Relaxed structures from a DFT study of the ligand transfer F* + HCl → Cl* + HF, which hands Cl to a top In atom (originally bonded to 6 F) on InF3(01-12)

They can include metastable forms and reference structures, such as a clean host or a free molecule. Learned potentials proposed many of the starting structures, and made any amorphous part.

A slab (72 F and 24 In atoms), relaxed in r2SCAN+rVV10 with the first 24 atoms held:
96
Lattice="11.4597 0 0 5.7299 10.2496 0 0 0 25" pbc="T T F"
F 4.925 1.24 6.003
F 10.655 1.24 6.003
F 7.801 6.435 6
F 13.531 6.436 6
F 10.554 8.828 6.565
F 16.284 8.828 6.565
F 7.689 9.105 6.56
F 13.419 9.105 6.56
F 5.389 3.709 6.727
F 11.118 3.709 6.727
F 2.524 3.971 6.723
F 8.254 3.971 6.723
In 0.406 0.037 7.272
In 6.136 0.037 7.272
F 1.966 1.437 7.312
F 7.696 1.437 7.312
In 3.796 2.465 7.317
In 9.526 2.465 7.317
In 6.662 5.218 7.319
In 12.392 5.218 7.319
F 4.825 6.239 7.313
F 10.555 6.239 7.314
In 9 7.645 7.278
In 14.73 7.645 7.277
F 4.729 0.993 8.482
F 10.458 0.993 8.482
F 7.559 6.719 8.463
F 13.289 6.719 8.463
F 9.629 8.37 9.126
F 15.359 8.37 9.125
F 6.77 9.581 9.123
F 12.5 9.582 9.123
F 3.714 3.329 9.204
F 9.444 3.329 9.204
F 6.618 4.306 9.189
F 12.348 4.306 9.188
F 5.836 6.759 10.52
F 11.566 6.759 10.519
F 3.008 0.864 10.624
F 8.739 0.863 10.625
F 8.786 5.905 10.62
F 14.516 5.905 10.62
F 5.951 1.755 10.72
F 11.68 1.755 10.72
In 4.087 2.561 11.114
In 9.817 2.561 11.115
In 6.938 5.104 11.101
In 12.668 5.104 11.101
In 9.788 7.646 11.088
In 15.518 7.646 11.088
In 6.938 10.228 11.102
In 12.668 10.228 11.102
F 7.925 8.452 11.486
F 13.654 8.452 11.485
F 5.09 4.302 11.583
F 10.82 4.302 11.583
F 10.867 9.343 11.579
F 16.597 9.343 11.58
F 2.309 3.448 11.682
F 8.039 3.448 11.682
F 7.257 5.899 13.013
F 12.987 5.899 13.013
F 4.431 6.878 12.998
F 10.161 6.879 12.998
F 1.374 0.624 13.082
F 7.104 0.623 13.082
F 4.244 1.84 13.079
F 9.974 1.841 13.08
F 6.317 3.485 13.741
F 12.047 3.486 13.741
F 9.149 9.217 13.721
F 14.878 9.217 13.721
In 4.876 2.562 14.928
In 10.606 2.563 14.929
F 3.321 3.97 14.896
F 9.051 3.97 14.897
In 7.213 4.989 14.884
In 12.943 4.989 14.883
In 4.349 7.743 14.885
In 10.079 7.743 14.885
F 6.18 8.77 14.897
F 11.909 8.77 14.899
In 7.74 10.17 14.932
In 13.47 10.17 14.933
F 5.617 6.232 15.476
F 11.347 6.232 15.475
F 8.482 6.503 15.471
F 14.212 6.503 15.471
F 6.19 1.105 15.646
F 11.919 1.105 15.645
F 3.325 1.378 15.641
F 9.054 1.378 15.641
F 6.075 3.774 16.205
F 11.806 3.773 16.205
F 8.951 8.966 16.202
F 14.682 8.966 16.202

A slab (1 Cl, 72 F, 1 H and 24 In atoms), relaxed in r2SCAN+rVV10 with the first 24 atoms held:
98
Lattice="11.4597 0 0 5.7299 10.2496 0 0 0 25" pbc="T T F"
F 4.925 1.24 6.003
F 10.655 1.24 6.003
F 7.801 6.435 6
F 13.531 6.436 6
F 10.554 8.828 6.565
F 16.284 8.828 6.565
F 7.689 9.105 6.56
F 13.419 9.105 6.56
F 5.389 3.709 6.727
F 11.118 3.709 6.727
F 2.524 3.971 6.723
F 8.254 3.971 6.723
In 0.406 0.037 7.272
In 6.136 0.037 7.272
F 1.966 1.437 7.312
F 7.696 1.437 7.312
In 3.796 2.465 7.317
In 9.526 2.465 7.317
In 6.662 5.218 7.319
In 12.392 5.218 7.319
F 4.825 6.239 7.313
F 10.555 6.239 7.314
In 9 7.645 7.278
In 14.73 7.645 7.277
F 4.737 1 8.484
F 10.454 0.989 8.481
F 7.553 6.722 8.462
F 13.285 6.72 8.462
F 15.357 8.35 9.139
F 9.623 8.372 9.126
F 6.776 9.571 9.115
F 12.502 9.58 9.123
F 3.721 3.34 9.201
F 9.45 3.341 9.197
F 6.615 4.303 9.185
F 12.348 4.317 9.194
F 11.572 6.777 10.536
F 3.013 0.879 10.591
F 8.732 0.88 10.614
F 8.79 5.915 10.604
F 14.518 5.925 10.637
F 5.849 6.775 10.552
F 5.953 1.764 10.726
F 11.693 1.773 10.686
In 4.089 2.57 11.112
In 9.83 2.567 11.102
In 6.946 5.104 11.089
In 12.672 5.117 11.106
In 9.786 7.653 11.092
In 15.528 7.661 11.125
In 6.944 10.244 11.081
In 12.669 10.235 11.099
F 7.938 8.482 11.514
F 13.667 8.477 11.522
F 5.099 4.307 11.588
F 10.825 4.309 11.584
F 10.865 9.351 11.568
F 16.597 9.38 11.562
F 2.316 3.462 11.682
F 8.052 3.453 11.675
F 1.433 0.704 13.032
F 7.296 5.877 13.001
F 12.967 5.907 13.025
F 4.397 6.919 13.043
F 10.123 6.868 13.007
F 7.091 0.606 13.089
F 4.23 1.841 13.076
F 9.998 1.832 13.057
F 6.33 3.428 13.726
F 12.063 3.486 13.743
F 9.225 9.247 13.74
F 14.931 9.255 13.784
F 6.259 8.72 14.588
In 7.232 4.936 14.846
In 4.872 2.544 14.927
In 10.618 2.544 14.91
F 3.317 3.944 14.922
F 9.09 3.975 14.856
In 12.956 4.992 14.891
In 10.055 7.715 14.896
F 11.875 8.754 14.93
In 7.737 10.177 14.861
In 13.449 10.156 14.939
In 4.398 7.775 14.962
F 5.636 6.173 15.382
F 11.335 6.212 15.488
F 8.466 6.463 15.527
F 14.243 6.495 15.478
F 11.88 1.034 15.61
F 3.323 1.343 15.64
F 9.039 1.389 15.62
F 6.171 1.086 15.661
F 6.094 3.746 16.192
F 11.824 3.742 16.2
F 8.822 8.903 16.195
F 14.598 8.96 16.236
H 6.946 7.897 17.1
Cl 5.804 8.295 17.555

A slab (1 Cl, 72 F, 1 H and 24 In atoms), relaxed in r2SCAN+rVV10 with the first 24 atoms held:
98
Lattice="11.4597 0 0 5.7299 10.2496 0 0 0 25" pbc="T T F"
F 4.925 1.24 6.003
F 10.655 1.24 6.003
F 7.801 6.435 6
F 13.531 6.436 6
F 10.554 8.828 6.565
F 16.284 8.828 6.565
F 7.689 9.105 6.56
F 13.419 9.105 6.56
F 5.389 3.709 6.727
F 11.118 3.709 6.727
F 2.524 3.971 6.723
F 8.254 3.971 6.723
In 0.406 0.037 7.272
In 6.136 0.037 7.272
F 1.966 1.437 7.312
F 7.696 1.437 7.312
In 3.796 2.465 7.317
In 9.526 2.465 7.317
In 6.662 5.218 7.319
In 12.392 5.218 7.319
F 4.825 6.239 7.313
F 10.555 6.239 7.314
In 9 7.645 7.278
In 14.73 7.645 7.277
F 4.727 0.992 8.482
F 10.461 0.998 8.485
F 7.559 6.719 8.463
F 13.29 6.717 8.463
F 9.632 8.366 9.127
F 15.359 8.369 9.126
F 6.77 9.585 9.124
F 12.497 9.579 9.123
F 3.713 3.329 9.205
F 9.444 3.338 9.199
F 6.618 4.307 9.189
F 12.35 4.302 9.186
F 5.838 6.758 10.523
F 11.569 6.758 10.519
F 3.01 0.865 10.63
F 8.735 0.863 10.614
F 8.79 5.901 10.62
F 14.519 5.904 10.619
F 5.953 1.754 10.716
F 11.686 1.753 10.723
In 4.091 2.563 11.115
In 9.819 2.558 11.1
In 6.941 5.103 11.102
In 12.671 5.102 11.095
In 9.79 7.643 11.092
In 15.519 7.646 11.09
In 6.941 10.225 11.107
In 12.667 10.227 11.103
F 7.923 8.443 11.475
F 13.657 8.452 11.488
F 5.094 4.304 11.585
F 10.825 4.295 11.577
F 10.867 9.341 11.584
F 16.596 9.345 11.578
F 2.311 3.45 11.69
F 8.043 3.445 11.678
F 7.264 5.893 13.017
F 12.995 5.898 13.008
F 4.431 6.882 13.002
F 10.174 6.866 12.998
F 1.372 0.601 13.092
F 7.107 0.613 13.084
F 4.262 1.848 13.074
F 9.969 1.829 13.062
F 6.326 3.479 13.745
F 12.027 3.5 13.749
F 9.128 9.181 13.721
F 14.887 9.219 13.73
In 10.59 2.548 14.908
In 4.882 2.559 14.935
F 3.319 3.965 14.909
F 9.063 3.972 14.9
In 7.213 4.983 14.889
In 12.953 4.989 14.876
In 4.348 7.739 14.894
In 10.081 7.726 14.887
F 11.917 8.739 14.892
F 6.182 8.753 14.933
In 13.464 10.156 14.938
In 7.739 10.148 14.95
F 5.605 6.213 15.469
F 11.336 6.192 15.474
F 8.478 6.497 15.478
F 14.204 6.507 15.473
F 6.183 1.086 15.645
F 11.904 1.103 15.625
F 3.328 1.362 15.586
F 9.044 1.375 15.641
F 11.837 3.733 16.223
F 6.087 3.761 16.209
F 8.972 8.956 16.206
F 14.677 8.961 16.207
H 12.749 2.726 17.537
Cl 2.02 2.122 18.413

A slab (1 Cl, 72 F, 1 H and 24 In atoms), relaxed in r2SCAN+rVV10 with the first 24 atoms held:
98
Lattice="11.4597 0 0 5.7299 10.2496 0 0 0 25" pbc="T T F"
F 4.925 1.24 6.003
F 10.655 1.24 6.003
F 7.801 6.435 6
F 13.531 6.436 6
F 10.554 8.828 6.565
F 16.284 8.828 6.565
F 7.689 9.105 6.56
F 13.419 9.105 6.56
F 5.389 3.709 6.727
F 11.118 3.709 6.727
F 2.524 3.971 6.723
F 8.254 3.971 6.723
In 0.406 0.037 7.272
In 6.136 0.037 7.272
F 1.966 1.437 7.312
F 7.696 1.437 7.312
In 3.796 2.465 7.317
In 9.526 2.465 7.317
In 6.662 5.218 7.319
In 12.392 5.218 7.319
F 4.825 6.239 7.313
F 10.555 6.239 7.314
In 9 7.645 7.278
In 14.73 7.645 7.277
F 4.728 0.992 8.482
F 10.465 1.006 8.487
F 7.556 6.723 8.462
F 13.29 6.718 8.462
F 9.639 8.377 9.117
F 15.355 8.371 9.126
F 6.767 9.609 9.139
F 12.487 9.568 9.123
F 3.712 3.325 9.207
F 9.435 3.338 9.197
F 6.614 4.304 9.186
F 12.354 4.299 9.185
F 5.829 6.75 10.516
F 11.573 6.753 10.505
F 3.013 0.855 10.636
F 8.726 0.857 10.604
F 8.783 5.895 10.607
F 14.512 5.901 10.617
F 5.946 1.746 10.714
F 11.682 1.744 10.754
In 4.087 2.555 11.116
In 9.81 2.551 11.095
In 6.935 5.099 11.098
In 12.666 5.095 11.1
In 9.791 7.634 11.068
In 15.515 7.642 11.087
In 6.947 10.221 11.142
In 12.659 10.219 11.099
F 7.929 8.43 11.464
F 13.654 8.449 11.491
F 5.091 4.294 11.587
F 10.811 4.298 11.553
F 10.867 9.323 11.606
F 16.598 9.333 11.585
F 2.314 3.447 11.695
F 8.035 3.443 11.676
F 7.245 5.897 13.012
F 12.995 5.899 13.01
F 10.178 6.836 12.965
F 4.417 6.859 12.997
F 1.419 0.584 13.127
F 7.113 0.64 13.069
F 4.26 1.821 13.077
F 9.938 1.843 13.063
F 12.013 3.514 13.71
F 14.897 9.22 13.713
F 6.315 3.483 13.75
F 9.072 9.148 13.759
In 10.125 7.705 14.838
F 6.194 8.708 14.829
F 11.965 8.724 14.805
In 4.877 2.536 14.927
In 10.574 2.587 14.895
F 3.331 3.951 14.891
F 9.044 4.01 14.902
In 7.194 5.002 14.887
In 12.958 4.967 14.87
In 4.341 7.732 14.877
In 13.477 10.169 14.91
In 7.72 10.121 15.031
F 5.595 6.218 15.507
F 11.358 6.196 15.481
F 8.461 6.536 15.462
F 14.212 6.489 15.478
F 6.164 1.056 15.64
F 11.837 1.094 15.552
F 9.011 1.411 15.629
F 3.307 1.362 15.652
F 11.823 3.743 16.187
F 6.077 3.751 16.207
F 9.179 8.947 16.233
F 14.687 8.972 16.192
Cl 6.908 9.683 17.832
H 7.979 8.968 17.883

A slab (1 Cl, 71 F and 24 In atoms), relaxed in r2SCAN+rVV10 with the first 24 atoms held:
96
Lattice="11.4597 0 0 5.7299 10.2496 0 0 0 25" pbc="T T F"
F 4.925 1.24 6.003
F 10.655 1.24 6.003
F 7.801 6.435 6
F 13.531 6.436 6
F 10.554 8.828 6.565
F 16.284 8.828 6.565
F 7.689 9.105 6.56
F 13.419 9.105 6.56
F 5.389 3.709 6.727
F 11.118 3.709 6.727
F 2.524 3.971 6.723
F 8.254 3.971 6.723
In 0.406 0.037 7.272
In 6.136 0.037 7.272
F 1.966 1.437 7.312
F 7.696 1.437 7.312
In 3.796 2.465 7.317
In 9.526 2.465 7.317
In 6.662 5.218 7.319
In 12.392 5.218 7.319
F 4.825 6.239 7.313
F 10.555 6.239 7.314
In 9 7.645 7.278
In 14.73 7.645 7.277
F 4.723 0.991 8.482
F 10.462 0.997 8.484
F 7.561 6.716 8.464
F 13.287 6.72 8.462
F 9.625 8.368 9.129
F 15.358 8.37 9.126
F 6.768 9.586 9.131
F 12.492 9.578 9.123
F 3.717 3.34 9.197
F 9.447 3.331 9.203
F 6.613 4.302 9.185
F 12.351 4.302 9.186
F 5.838 6.767 10.521
F 11.572 6.756 10.518
F 3.002 0.868 10.611
F 8.741 0.86 10.623
F 8.784 5.915 10.627
F 14.519 5.905 10.614
F 5.96 1.759 10.694
F 11.682 1.751 10.735
In 4.094 2.558 11.097
In 9.818 2.559 11.113
In 6.935 5.105 11.092
In 12.674 5.099 11.098
In 9.799 7.647 11.091
In 15.515 7.647 11.091
In 6.942 10.226 11.117
In 12.666 10.231 11.101
F 7.954 8.472 11.531
F 13.65 8.451 11.477
F 5.092 4.297 11.583
F 10.823 4.302 11.579
F 16.602 9.338 11.586
F 10.862 9.353 11.592
F 2.317 3.444 11.679
F 8.042 3.453 11.669
F 4.276 1.802 13.04
F 7.233 5.897 13.002
F 12.989 5.893 13.01
F 4.413 6.865 12.998
F 10.18 6.904 13.007
F 1.38 0.612 13.107
F 7.111 0.637 13.073
F 9.96 1.848 13.084
F 6.352 3.457 13.722
F 12.045 3.469 13.735
F 14.876 9.21 13.713
F 9.143 9.213 13.865
F 3.395 4.033 14.773
F 11.982 8.704 14.843
In 4.879 2.552 14.882
In 10.587 2.578 14.93
F 9.057 3.997 14.909
In 7.197 4.984 14.868
In 12.978 4.957 14.868
In 4.33 7.729 14.884
In 10.134 7.708 14.92
F 6.155 8.756 14.88
In 13.471 10.171 14.921
In 7.684 10.189 14.988
F 8.463 6.513 15.41
F 5.608 6.223 15.481
F 11.364 6.164 15.48
F 14.203 6.495 15.499
F 6.126 1.046 15.617
F 9 1.415 15.633
F 3.219 1.51 15.566
F 11.821 1.076 15.672
F 6.071 3.748 16.179
F 11.858 3.735 16.2
F 14.687 8.979 16.197
Cl 9.039 9.016 16.795
